Relaxed structures from a DFT study of one Ar atom in organosilicate glass (SiCOH) with CH2 as a quarter of its bridges (modelled as Si32C16O48H32)

They can include metastable forms, forms that only their symmetry keeps from distorting, and reference structures, such as a clean host or a free molecule. Many lattices were held, and may come from another functional. Learned potentials proposed many of the starting structures, and made any amorphous part.

A cell of the film with one added Ar (1 Ar, 16 C, 32 H, 48 O and 32 Si atoms), relaxed in r2SCAN+rVV10:
129
Lattice="11.8382 0.1619 0.2626 0.1612 11.999 0.07 0.2624 0.0721 12.0268" pbc="T T T"
C 9.427 9.163 0.289
O 8.149 4.067 0.49
O 4.775 1.474 0.808
H 9.806 10.074 0.774
H 7.222 11.566 0.753
H 1.38 0.942 0.859
O 8.367 6.62 0.952
O 2.374 9.833 0.996
H 4.113 3.873 1.376
Si 5.889 9.691 1.527
Si 8.539 8.122 1.581
H 7.312 2.472 1.726
Si 8.08 5.185 1.666
C 6.675 11.361 1.677
O 7.046 8.639 1.966
Si 5.607 0.894 2.101
H 1.116 4.841 2.129
O 6.616 5.114 2.349
H 7.46 11.227 2.434
C 4.088 4.06 2.457
H 10.311 4.805 2.505
H 2.475 7.368 2.473
O 4.592 9.52 2.484
Si 2.973 9.673 2.489
C 6.699 2.273 2.613
H 3.922 5.145 2.575
H 0.263 3.443 2.803
O 2.347 1.693 2.906
H 10.588 8.245 2.884
C 1.042 4.186 3.006
C 9.343 4.967 3.001
H 1.098 8.297 3.05
Si 5.832 3.859 3.11
C 9.542 8.035 3.157
C 2.184 8.175 3.163
Si 2.641 3.274 3.279
O 2.569 11.031 3.279
O 4.622 0.522 3.363
H 7.384 1.965 3.409
H 9.149 4.062 3.593
Si 3.031 0.436 3.709
H 9.243 8.858 3.819
Si 9.648 6.437 4.121
Si 0.63 5.158 4.513
O 11.203 6.322 4.622
Ar 6.918 10.122 4.737
O 3.027 3.297 4.875
O 1.92 6.052 4.916
Si 2.461 7.574 4.864
C 6.044 4.113 4.956
H 7.012 4.64 5.018
H 6.913 0.791 5.105
H 5.294 4.847 5.293
O 4.037 7.548 5.264
C 2.695 0.589 5.501
O 8.7 6.419 5.463
H 1.62 0.405 5.637
H 8.261 1.807 5.623
O 0.328 4.12 5.732
C 7.298 1.383 5.944
O 1.681 8.514 5.921
H 9.264 10.893 5.926
Si 3.14 2.253 6.122
H 3.375 11.791 6.105
O 6.455 7.508 6.199
Si 6.151 2.806 6.282
Si 4.942 7.932 6.537
O 4.658 2.269 6.685
Si 7.901 7.026 6.736
O 4.801 9.511 6.853
C 9.238 11.079 7.009
Si 0.972 3.969 7.203
H 10.098 11.744 7.204
Si 7.612 0.184 7.323
O 2.109 2.819 7.251
Si 0.918 8.893 7.282
O 11.17 9.01 7.261
O 8.666 8.299 7.36
O 6.795 3.485 7.618
O 1.644 5.369 7.679
O 1.337 10.416 7.674
O 6.365 11.409 7.667
Si 9.704 9.467 7.792
O 7.672 5.939 7.918
O 4.436 7.162 7.858
Si 5.093 10.533 8.081
O 3.752 11.401 8.331
O 11.607 3.781 8.49
O 1.312 7.844 8.463
Si 6.91 4.7 8.648
O 8.007 0.95 8.716
Si 2.214 11.142 8.843
Si 1.575 6.323 8.993
O 5.405 5.095 9.129
O 1.465 0.615 9.159
Si 4.546 6.45 9.3
H 3.886 2.231 9.395
O 9.83 9.569 9.419
O 5.394 9.739 9.443
O 3.013 6.213 9.773
O 7.735 4.248 9.953
Si 11.635 4.075 10.095
H 11.156 6.443 10.178
H 2.792 9.178 10.203
Si 7.661 0.725 10.272
C 2.148 10.057 10.316
C 3.569 2.14 10.443
C 12.071 5.864 10.375
O 5.322 7.348 10.399
O 7.602 8.745 10.431
H 1.118 9.69 10.423
O 6.069 0.727 10.51
Si 1.793 1.574 10.474
O 0.882 2.92 10.495
Si 5.995 8.801 10.597
O 10.196 3.716 10.695
Si 8.871 9.724 10.725
O 8.409 11.288 10.829
H 3.623 3.148 10.874
O 8.324 1.926 11.135
Si 8.652 3.517 11.055
H 0.497 5.873 11.164
Si 4.697 1.001 11.336
O 4.144 11.557 11.613
Si 2.624 10.984 11.814
H 0.336 0.261 11.944
C 1.408 0.497 11.946
H 10.583 8.641 12.063
O 5.662 9.357 12.06

A cell of the film with one added Ar (1 Ar, 16 C, 32 H, 48 O and 32 Si atoms), relaxed in r2SCAN+rVV10:
129
Lattice="11.8382 0.1619 0.2626 0.1612 11.999 0.07 0.2624 0.0721 12.0268" pbc="T T T"
O 8.121 4.056 0.454
H 9.861 10.021 0.724
O 4.823 1.424 0.789
H 1.385 0.937 0.852
O 8.373 6.602 0.919
O 2.392 9.815 0.952
H 7.46 11.517 1.035
H 4.139 3.848 1.357
Si 8.546 8.104 1.548
Si 5.916 9.688 1.526
Si 8.082 5.17 1.637
H 7.314 2.471 1.719
C 6.715 11.33 1.818
O 7.052 8.608 1.948
Si 5.625 0.883 2.115
H 1.122 4.864 2.111
O 6.63 5.111 2.347
C 4.1 4.056 2.433
Si 2.982 9.667 2.449
H 10.327 4.794 2.46
H 3.935 5.143 2.527
H 2.498 7.362 2.454
O 4.6 9.506 2.454
C 6.708 2.276 2.611
H 7.3 11.148 2.737
H 0.268 3.463 2.777
O 2.341 1.703 2.861
H 10.574 8.294 2.902
Ar 10.399 0.934 2.975
C 1.051 4.203 2.984
C 9.36 4.953 2.959
H 1.112 8.283 3.023
Si 5.838 3.859 3.105
C 9.531 8.034 3.135
C 2.2 8.172 3.136
Si 2.643 3.28 3.249
O 2.571 11.036 3.218
O 4.61 0.538 3.361
H 7.398 1.976 3.404
H 9.17 4.05 3.555
Si 3.012 0.441 3.671
H 9.165 8.83 3.798
Si 9.651 6.426 4.082
Si 0.635 5.169 4.495
O 11.203 6.325 4.592
O 3.018 3.292 4.847
Si 2.477 7.584 4.843
O 1.918 6.069 4.906
C 6.04 4.102 4.957
H 7.011 4.619 5.028
H 6.913 0.764 5.081
O 4.051 7.54 5.249
H 5.291 4.836 5.296
O 8.692 6.398 5.414
C 2.632 0.589 5.454
H 1.548 0.441 5.558
H 8.257 1.791 5.599
O 0.331 4.133 5.715
H 8.922 10.64 5.828
C 7.295 1.363 5.92
O 1.7 8.545 5.887
Si 3.115 2.238 6.087
O 6.512 7.639 6.123
H 3.272 11.772 6.069
Si 6.131 2.772 6.266
Si 4.978 7.965 6.494
O 4.638 2.214 6.632
Si 7.898 7.016 6.685
O 4.769 9.536 6.812
H 10.008 11.614 6.794
C 9.12 10.963 6.863
O 2.109 2.822 7.227
Si 0.979 3.979 7.186
Si 0.923 8.919 7.242
O 11.177 9.036 7.218
Si 7.596 0.144 7.284
O 8.731 8.191 7.402
O 6.729 3.423 7.639
O 1.326 10.443 7.644
O 6.328 11.424 7.63
O 1.662 5.375 7.657
O 7.574 5.898 7.809
O 4.548 7.162 7.824
Si 9.698 9.441 7.752
Si 5.064 10.546 8.05
O 3.73 11.42 8.307
O 1.314 7.861 8.416
O 11.618 3.797 8.481
Si 6.877 4.676 8.62
O 8.053 0.855 8.686
Si 2.194 11.164 8.822
Si 1.588 6.346 8.959
O 1.46 0.639 9.15
O 5.398 5.091 9.161
Si 4.577 6.475 9.283
H 3.899 2.253 9.398
O 9.829 9.636 9.371
O 5.376 9.75 9.409
O 3.032 6.271 9.727
O 7.769 4.268 9.896
Si 11.652 4.093 10.085
Si 7.679 0.705 10.248
H 11.176 6.46 10.158
H 2.754 9.183 10.163
C 2.123 10.069 10.286
C 3.585 2.145 10.446
C 12.094 5.885 10.353
O 5.332 7.377 10.396
O 7.611 8.767 10.362
H 1.089 9.716 10.399
O 6.082 0.724 10.466
Si 1.803 1.587 10.469
O 0.897 2.938 10.49
Si 6.009 8.833 10.567
O 10.212 3.744 10.694
Si 8.88 9.734 10.693
H 3.641 3.147 10.89
O 8.414 11.29 10.879
Si 8.66 3.527 11.015
O 8.34 1.935 11.069
H 0.525 5.903 11.139
Si 4.718 0.985 11.311
O 4.143 11.55 11.563
Si 2.624 10.983 11.784
H 0.342 0.266 11.927
C 1.415 0.499 11.934
H 10.568 8.572 12.003
O 5.728 9.42 12.03
C 9.702 9.199 12.269

A cell of the film with one added Ar (1 Ar, 16 C, 32 H, 48 O and 32 Si atoms), relaxed in r2SCAN+rVV10:
129
Lattice="11.8382 0.1619 0.2626 0.1612 11.999 0.07 0.2624 0.0721 12.0268" pbc="T T T"
C 9.439 9.134 0.304
O 8.16 4.023 0.493
H 9.82 10.043 0.791
H 1.324 0.986 0.874
O 4.834 1.411 0.903
O 8.411 6.578 0.95
O 2.302 9.881 1.039
H 7.462 11.493 1.111
H 4.151 3.834 1.379
Si 5.881 9.675 1.526
Si 8.525 8.085 1.578
H 7.308 2.445 1.742
Si 8.105 5.147 1.665
O 7.001 8.561 1.897
C 6.709 11.295 1.884
H 1.14 4.833 2.111
Si 5.649 0.86 2.212
O 6.641 5.098 2.353
O 4.564 9.483 2.448
C 4.116 4.043 2.454
H 10.334 4.779 2.512
H 3.954 5.131 2.548
H 2.427 7.38 2.497
Si 2.951 9.68 2.507
C 6.737 2.265 2.66
H 0.287 3.436 2.786
H 7.282 11.067 2.799
O 2.377 1.686 2.918
C 1.063 4.182 2.992
C 9.363 4.934 3.003
Si 5.854 3.852 3.127
H 1.072 8.318 3.108
H 10.442 8.428 3.084
C 9.424 8.038 3.223
C 2.16 8.19 3.193
Si 2.663 3.273 3.28
O 2.603 11.03 3.333
H 7.46 2.006 3.438
O 4.643 0.529 3.47
H 9.172 4.032 3.6
Si 3.041 0.443 3.763
H 8.916 8.751 3.887
Si 9.642 6.411 4.123
Si 0.632 5.164 4.489
O 11.217 6.342 4.566
O 3.033 3.316 4.877
O 1.913 6.054 4.917
Si 2.468 7.571 4.884
C 6.043 4.123 4.972
H 7.01 4.651 5.042
H 6.961 0.822 5.096
H 5.285 4.854 5.296
O 4.051 7.493 5.256
C 2.644 0.627 5.538
O 8.735 6.336 5.494
H 1.56 0.479 5.639
H 8.281 1.861 5.654
O 0.305 4.135 5.712
C 7.321 1.412 5.95
H 9.012 10.716 5.881
O 1.722 8.513 5.968
Si 3.126 2.287 6.139
O 6.511 7.531 6.141
H 3.285 11.825 6.172
Si 6.144 2.812 6.295
Si 4.984 7.894 6.503
O 4.65 2.27 6.686
Si 7.923 6.997 6.732
O 4.81 9.469 6.801
C 9.17 11.02 6.929
H 10.062 11.666 6.903
Si 0.945 4.015 7.19
Si 7.6 0.171 7.294
O 2.112 2.896 7.26
Si 0.944 8.934 7.311
O 11.196 9.069 7.28
O 8.722 8.244 7.363
O 6.351 11.389 7.515
O 6.76 3.484 7.647
O 1.58 5.435 7.654
O 1.374 10.456 7.702
O 4.523 7.12 7.841
Si 9.703 9.461 7.787
O 7.632 5.939 7.924
Si 5.137 10.49 8.015
O 3.813 11.345 8.319
O 11.582 3.81 8.476
O 1.31 7.889 8.507
O 7.918 0.874 8.731
Si 6.903 4.695 8.678
Si 2.288 11.16 8.864
Si 1.553 6.352 8.995
O 1.687 0.682 9.166
O 5.422 5.101 9.218
Si 4.551 6.457 9.312
O 9.789 9.578 9.416
O 5.529 9.731 9.373
Ar 10.728 0.563 9.51
H 3.963 2.427 9.581
O 3.006 6.216 9.74
O 7.772 4.233 9.95
Si 11.632 4.085 10.085
H 11.134 6.457 10.174
Si 7.616 0.673 10.3
H 2.783 9.205 10.27
C 2.142 10.09 10.343
O 0.923 2.96 10.449
C 12.049 5.879 10.376
O 5.255 7.397 10.427
H 1.107 9.728 10.402
Si 1.86 1.635 10.505
O 7.621 8.655 10.486
O 6.032 0.702 10.555
C 3.615 2.234 10.605
Si 6.015 8.811 10.594
O 10.216 3.665 10.71
Si 8.858 9.686 10.748
O 8.336 11.232 10.884
O 8.306 1.891 11.123
H 3.638 3.195 11.133
Si 8.663 3.477 11.056
H 0.468 5.885 11.166
Si 4.702 1.008 11.427
O 4.09 11.592 11.661
Si 2.57 11.025 11.85
H 0.295 0.349 11.906
C 1.372 0.553 11.949
O 5.682 9.467 12.019
H 10.592 8.607 12.081

A cell of the film (16 C, 32 H, 48 O and 32 Si atoms), relaxed in r2SCAN+rVV10:
128
Lattice="11.8382 0.1619 0.2626 0.1612 11.999 0.07 0.2624 0.0721 12.0268" pbc="T T T"
C 9.443 9.137 0.273
O 8.121 4.068 0.478
O 4.813 1.432 0.812
H 9.862 10.032 0.755
H 1.393 0.933 0.874
O 8.374 6.613 0.947
O 2.394 9.812 0.974
H 7.451 11.523 1.048
H 4.135 3.862 1.381
Si 5.913 9.692 1.549
Si 8.548 8.113 1.576
H 7.303 2.481 1.731
Si 8.082 5.18 1.663
C 6.709 11.338 1.834
O 7.053 8.619 1.973
Si 5.62 0.891 2.134
H 1.122 4.865 2.136
O 6.628 5.119 2.372
C 4.098 4.062 2.459
H 10.327 4.818 2.478
H 2.498 7.364 2.477
O 4.6 9.507 2.48
Si 2.982 9.668 2.473
C 6.705 2.283 2.627
H 3.931 5.149 2.559
H 0.267 3.465 2.802
H 7.296 11.157 2.751
O 2.341 1.705 2.885
H 10.568 8.317 2.944
C 1.049 4.204 3.009
C 9.362 4.965 2.983
H 1.112 8.284 3.047
Si 5.837 3.865 3.128
C 9.527 8.044 3.168
C 2.2 8.174 3.16
O 2.572 11.039 3.238
Si 2.643 3.282 3.273
O 4.61 0.543 3.383
H 7.402 1.982 3.415
H 9.183 4.056 3.575
Si 3.013 0.443 3.694
H 9.147 8.833 3.832
Si 9.654 6.434 4.111
Si 0.637 5.172 4.519
O 11.207 6.332 4.616
O 3.019 3.292 4.87
O 1.924 6.068 4.928
Si 2.477 7.585 4.866
C 6.039 4.106 4.979
H 6.912 0.767 5.108
H 7.009 4.627 5.051
H 5.288 4.838 5.319
O 4.052 7.548 5.271
O 8.699 6.403 5.447
C 2.639 0.587 5.479
H 1.558 0.432 5.591
H 8.257 1.796 5.622
O 0.332 4.139 5.741
C 7.296 1.369 5.944
O 1.695 8.541 5.91
H 8.938 10.659 5.859
Si 3.118 2.238 6.111
O 6.512 7.638 6.147
H 3.289 11.774 6.089
Si 6.132 2.778 6.288
Si 4.979 7.971 6.516
O 4.64 2.22 6.658
Si 7.9 7.023 6.713
O 4.778 9.543 6.835
H 10.015 11.628 6.841
C 9.126 10.975 6.898
O 2.108 2.82 7.25
Si 0.982 3.98 7.21
O 11.175 9.038 7.245
Si 7.598 0.154 7.312
Si 0.921 8.917 7.267
O 8.725 8.204 7.429
O 6.736 3.432 7.658
O 1.669 5.373 7.685
O 1.33 10.44 7.666
O 6.33 11.433 7.658
O 7.578 5.908 7.841
O 4.544 7.171 7.847
Si 9.698 9.449 7.781
Si 5.068 10.551 8.075
O 3.732 11.422 8.332
O 1.311 7.858 8.441
O 11.62 3.8 8.505
Si 6.877 4.682 8.643
O 8.05 0.868 8.713
Si 2.196 11.161 8.844
Si 1.59 6.346 8.985
O 1.455 0.633 9.173
O 5.394 5.094 9.175
Si 4.578 6.481 9.304
H 3.891 2.246 9.416
O 9.834 9.641 9.401
O 5.383 9.754 9.434
O 3.034 6.277 9.753
O 7.76 4.273 9.924
Si 11.651 4.093 10.109
H 11.182 6.461 10.194
H 2.767 9.182 10.185
Si 7.678 0.714 10.276
C 2.13 10.065 10.307
C 12.1 5.883 10.382
O 5.341 7.378 10.415
O 7.616 8.773 10.393
H 1.098 9.705 10.42
O 6.082 0.73 10.494
Si 1.797 1.582 10.492
C 3.578 2.143 10.465
O 0.887 2.93 10.516
Si 6.013 8.836 10.591
O 10.207 3.754 10.713
Si 8.884 9.743 10.722
H 3.634 3.147 10.905
O 8.416 11.298 10.903
Si 8.656 3.536 11.04
O 8.337 1.944 11.099
H 0.536 5.895 11.167
Si 4.714 0.989 11.334
O 4.144 11.551 11.588
Si 2.627 10.98 11.806
H 0.343 0.26 11.959
C 1.416 0.494 11.959
H 10.573 8.584 12.034
O 5.723 9.418 12.055

A cell of the film with one added Ar (1 Ar, 16 C, 32 H, 48 O and 32 Si atoms), relaxed in r2SCAN+rVV10:
129
Lattice="12.4767 0.0585 -0.1955 0.0595 11.8126 0.023 -0.1961 0.0232 11.8297" pbc="T T T"
Si 1.943 10.906 0.061
H 2.279 3.839 0.165
C 2.327 2.776 0.43
C 10.292 0.255 0.511
H 7.677 8.535 0.501
H 1.286 2.465 0.605
O 0.48 11.234 0.617
Si 6.728 6.273 0.681
H 9.397 11.569 0.747
H 10.155 1.309 0.786
H 8.91 7.35 0.918
H 7.45 3.923 0.953
H 2.47 5.88 1.016
O 5.192 6.748 1.095
C 7.881 7.668 1.147
O 2.94 10.728 1.321
O 5.341 11.777 1.254
Si 11.743 11.309 1.491
C 7.178 4.732 1.643
O 4.744 3.264 1.9
O 11.407 9.754 1.911
Si 3.23 2.687 2.047
H 11.963 5.062 2.016
C 2.525 6.251 2.046
H 1.959 7.194 2.066
Si 4.031 11.544 2.189
H 8.056 4.928 2.273
Si 4.294 6.636 2.461
O 3.329 1.153 2.606
Si 5.823 4.159 2.74
Si 7.865 8.263 2.901
C 12.225 0.461 2.964
H 0.82 0.612 3.038
H 11.723 1.438 2.967
C 12.356 4.97 3.037
O 2.387 3.568 3.12
O 9.266 8.999 3.247
O 6.648 9.311 3.171
Si 1.751 5.078 3.261
O 4.992 5.439 3.341
O 4.348 8.012 3.327
Si 10.875 9.08 3.292
H 12.144 3.939 3.362
O 11.536 7.619 3.493
O 4.42 10.669 3.474
O 6.448 3.288 3.95
Si 5.177 9.289 3.856
O 7.657 7.057 3.985
H 9.048 1.97 4.087
Si 11.466 6.132 4.183
O 9.874 5.737 4.348
O 11.308 10.037 4.513
H 9.79 3.461 4.644
O 2.172 5.66 4.723
Si 12.034 11.495 4.658
C 9.123 2.65 4.953
Si 8.554 6.312 5.123
Si 7.415 3.33 5.258
O 10.985 0.639 5.493
O 5.256 9.246 5.476
H 1.568 10.21 5.516
H 1.786 0.141 5.632
C 1.109 11.158 5.822
C 7.523 5.032 5.944
C 12.205 6.074 5.892
H 6.509 5.448 6.022
Si 9.871 1.531 6.231
Si 1.527 5.555 6.216
O 6.661 2.357 6.339
H 12.075 7.077 6.324
O 9.072 7.343 6.281
O 6.234 11.564 6.301
H 1.378 3.074 6.398
H 11.586 5.4 6.502
H 2.994 3.716 6.652
Si 6.043 9.999 6.667
O 8.627 0.614 6.756
O 7.505 9.338 6.847
C 1.934 3.869 6.913
Si 7.045 0.93 6.965
H 7.904 4.934 6.972
O 2.28 6.665 7.142
H 5.008 6.935 7.275
O 10.607 2.223 7.526
Si 8.46 8.215 7.508
O 11.647 10.489 7.593
Si 0.639 11.142 7.592
O 0.45 0.884 8.041
H 5.062 5.327 7.98
O 5.212 9.869 8.062
C 4.88 6.385 8.223
O 9.684 8.868 8.319
Si 11.866 1.959 8.533
O 7.582 7.28 8.504
O 1.675 10.313 8.533
O 6.721 0.994 8.555
Si 3.069 6.608 8.576
H -0.091 7.482 8.602
Si 1.722 3.708 8.744
Si 11.072 9.545 8.792
O 0.137 3.316 9.011
O 2.825 8.056 9.279
O 2.613 2.499 9.401
Si 6.221 6.955 9.379
C -0.1 8.24 9.397
Si 1.572 9.042 9.549
C 2.233 5.288 9.605
Si 5.737 9.857 9.604
O 7.271 10.443 9.615
O 9.017 0.598 9.739
Si 7.477 0.231 9.765
O 11.428 1.321 9.964
H 1.339 5.772 10.026
H 12.135 7.786 10.142
O 5.766 8.345 10.132
O 10.833 10.497 10.096
Si 10.384 0.2 10.521
H 2.882 5.046 10.457
H 7.612 5.353 10.568
O 4.897 10.821 10.605
H 5.932 4.885 10.651
C 6.601 5.757 10.722
O 2.114 0.338 10.901
Si 2.796 1.808 10.85
O 4.393 1.587 11.062
Ar 10.538 4.791 11.107
O 1.738 9.554 11.076
O 6.819 0.661 11.187
Si 5.268 0.308 11.49

A cell of the film with one added Ar (1 Ar, 16 C, 32 H, 48 O and 32 Si atoms), relaxed in r2SCAN+rVV10:
129
Lattice="12.4767 0.0585 -0.1955 0.0595 11.8126 0.023 -0.1961 0.0232 11.8297" pbc="T T T"
Si 1.951 10.905 0.06
H 2.285 3.841 0.162
C 2.331 2.777 0.426
C 10.297 0.246 0.51
H 7.67 8.539 0.5
H 1.289 2.466 0.596
O 0.488 11.228 0.617
Si 6.718 6.277 0.683
H 9.403 11.556 0.745
H 10.156 1.299 0.786
H 8.904 7.352 0.914
H 7.442 3.928 0.958
H 2.471 5.888 1.016
O 5.185 6.755 1.103
C 7.875 7.671 1.144
O 2.948 10.726 1.319
O 5.347 11.778 1.261
Si 11.75 11.304 1.491
C 7.171 4.738 1.646
O 4.741 3.267 1.907
O 11.415 9.75 1.915
Si 3.227 2.687 2.046
H 11.956 5.076 2.007
C 2.521 6.255 2.049
H 1.954 7.197 2.069
Si 4.034 11.545 2.191
H 8.048 4.936 2.276
Si 4.289 6.641 2.469
O 3.328 1.154 2.604
Si 5.819 4.163 2.746
Si 7.861 8.266 2.899
C 12.227 0.461 2.962
H 0.823 0.612 3.039
H 11.725 1.437 2.96
C 12.348 4.974 3.028
O 2.377 3.567 3.116
O 9.265 8.997 3.242
O 6.645 9.314 3.169
H 12.132 3.941 3.345
Si 1.744 5.078 3.257
O 4.987 5.442 3.348
O 4.344 8.015 3.336
Si 10.875 9.081 3.296
O 11.539 7.623 3.509
O 4.419 10.673 3.479
Si 5.177 9.293 3.86
O 6.447 3.291 3.954
O 7.651 7.062 3.986
H 9.053 1.982 4.09
Si 11.462 6.13 4.185
O 9.867 5.744 4.345
O 11.297 10.045 4.515
H 9.79 3.473 4.653
O 2.164 5.657 4.721
Si 12.032 11.498 4.657
C 9.125 2.659 4.958
Si 8.549 6.317 5.123
Si 7.415 3.335 5.263
O 10.989 0.647 5.492
O 5.262 9.251 5.479
H 1.563 10.204 5.507
H 1.787 0.134 5.628
C 1.108 11.153 5.817
C 7.518 5.038 5.946
C 12.196 6.043 5.895
H 6.503 5.452 6.019
Si 9.875 1.538 6.233
Si 1.524 5.545 6.215
O 6.664 2.363 6.347
O 9.067 7.346 6.282
O 6.237 11.571 6.301
H 1.394 3.063 6.396
H 12.043 7.03 6.355
H 11.585 5.341 6.48
H 3.007 3.716 6.647
Si 6.047 10.006 6.669
O 8.631 0.62 6.759
O 7.512 9.35 6.849
C 1.946 3.862 6.91
Si 7.049 0.934 6.97
H 7.896 4.944 6.975
O 2.271 6.661 7.139
H 5.006 6.935 7.269
O 10.615 2.226 7.528
Si 8.458 8.22 7.511
O 11.65 10.482 7.59
Si 0.642 11.135 7.587
O 0.454 0.876 8.037
H 5.063 5.327 7.975
O 5.216 9.876 8.063
C 4.877 6.385 8.216
O 9.686 8.863 8.323
Si 11.874 1.952 8.532
O 7.569 7.292 8.503
O 1.68 10.309 8.527
O 6.725 0.991 8.56
Si 3.067 6.605 8.57
H -0.081 7.482 8.6
Si 1.737 3.7 8.741
Si 11.076 9.539 8.792
O 0.156 3.302 9.014
Ar 10.174 5.376 9.299
O 2.827 8.052 9.274
O 2.633 2.496 9.398
Si 6.211 6.958 9.378
C -0.094 8.238 9.396
Si 1.577 9.041 9.546
C 2.236 5.284 9.6
Si 5.736 9.859 9.607
O 7.273 10.438 9.621
O 9.022 0.591 9.739
Si 7.482 0.226 9.768
O 11.433 1.315 9.962
H 1.335 5.763 10.013
H 12.145 7.782 10.139
O 5.754 8.346 10.134
O 10.84 10.492 10.096
Si 10.389 0.195 10.52
H 2.881 5.05 10.457
H 7.585 5.338 10.57
O 4.9 10.825 10.609
H 5.898 4.898 10.657
C 6.582 5.759 10.724
O 2.122 0.338 10.901
Si 2.806 1.808 10.85
O 4.402 1.589 11.071
O 1.747 9.554 11.072
O 6.827 0.659 11.192
Si 5.275 0.308 11.497

A cell of the film with one added Ar (1 Ar, 16 C, 32 H, 48 O and 32 Si atoms), relaxed in r2SCAN+rVV10:
129
Lattice="12.4767 0.0585 -0.1955 0.0595 11.8126 0.023 -0.1961 0.0232 11.8297" pbc="T T T"
Si 1.942 10.92 0.055
H 2.256 3.835 0.215
C 10.292 0.254 0.502
C 2.314 2.771 0.477
H 7.667 8.521 0.503
H 1.277 2.447 0.65
O 0.471 11.223 0.599
Si 6.715 6.259 0.681
H 9.394 11.57 0.732
H 10.157 1.307 0.781
H 8.899 7.332 0.913
H 7.439 3.909 0.961
H 2.465 5.86 1.027
O 5.181 6.736 1.098
C 7.87 7.65 1.144
O 5.336 11.777 1.244
O 2.931 10.75 1.322
Si 11.739 11.3 1.48
C 7.171 4.724 1.646
O 4.736 3.268 1.91
O 11.401 9.746 1.9
H 11.968 5.049 2.026
Si 3.228 2.684 2.083
C 2.521 6.234 2.056
H 1.953 7.176 2.073
Si 4.035 11.545 2.192
H 8.051 4.924 2.272
Si 4.288 6.627 2.467
O 3.345 1.151 2.638
Si 5.821 4.156 2.748
Si 7.857 8.246 2.897
C 12.232 0.446 2.95
H 0.83 0.584 3.027
H 11.741 1.428 2.954
C 12.357 4.963 3.049
O 2.394 3.562 3.166
O 9.254 8.992 3.228
O 6.639 9.293 3.16
Si 1.751 5.072 3.281
O 4.334 8.006 3.327
Si 10.861 9.076 3.279
H 12.141 3.935 3.382
O 4.996 5.438 3.353
O 11.526 7.616 3.486
O 4.423 10.661 3.47
Si 5.173 9.278 3.852
O 6.443 3.275 3.951
O 7.659 7.051 3.995
H 9.051 1.948 4.075
Si 11.462 6.133 4.184
O 9.873 5.722 4.34
O 11.27 10.041 4.502
H 9.791 3.45 4.604
Si 12.028 11.482 4.642
O 2.165 5.675 4.736
C 9.131 2.641 4.93
Si 8.557 6.292 5.125
Si 7.424 3.312 5.25
O 11.015 0.657 5.48
O 5.265 9.228 5.472
H 1.528 10.152 5.531
H 1.783 0.078 5.579
C 1.092 11.12 5.806
C 7.524 5.011 5.942
C 12.195 6.102 5.896
H 6.508 5.424 6.016
Si 9.896 1.543 6.216
Si 1.516 5.586 6.229
O 6.326 11.518 6.246
O 6.686 2.323 6.327
H 12.062 7.112 6.308
O 9.091 7.302 6.294
H 1.396 3.101 6.426
H 11.576 5.438 6.516
H 2.992 3.78 6.697
Si 6.077 9.973 6.65
O 8.674 0.608 6.756
O 7.522 9.286 6.843
Si 7.088 0.897 6.944
C 1.926 3.911 6.946
H 7.902 4.914 6.971
O 2.274 6.701 7.143
Ar 3.7 0.979 7.165
H 5.012 6.93 7.268
O 10.62 2.249 7.508
Si 8.48 8.178 7.518
O 11.643 10.512 7.597
Si 0.635 11.161 7.579
O 0.456 0.91 8.015
H 5.047 5.324 7.978
O 5.244 9.882 8.047
C 4.878 6.385 8.218
O 9.704 8.847 8.317
O 6.732 0.948 8.527
Si 11.87 1.975 8.523
O 7.599 7.254 8.521
O 1.676 10.348 8.528
Si 3.071 6.639 8.574
H -0.064 7.505 8.585
Si 1.697 3.76 8.776
Si 11.081 9.549 8.789
O 0.119 3.338 9.027
O 2.853 8.1 9.258
Si 6.221 6.945 9.378
C -0.076 8.257 9.384
O 2.589 2.571 9.462
Si 1.59 9.071 9.537
C 2.205 5.349 9.619
Si 5.746 9.855 9.597
O 7.285 10.427 9.636
O 9.017 0.6 9.736
Si 7.481 0.219 9.76
O 11.432 1.312 9.943
H 1.311 5.854 10.013
H 12.165 7.797 10.127
O 5.764 8.341 10.12
O 10.827 10.491 10.096
Si 10.386 0.199 10.512
H 2.833 5.114 10.488
H 5.904 4.879 10.65
H 7.59 5.329 10.569
O 4.896 10.827 10.586
C 6.583 5.743 10.722
O 2.102 0.359 10.899
Si 2.783 1.831 10.88
O 4.381 1.594 11.063
O 1.758 9.57 11.066
O 6.809 0.673 11.169
Si 5.26 0.312 11.478
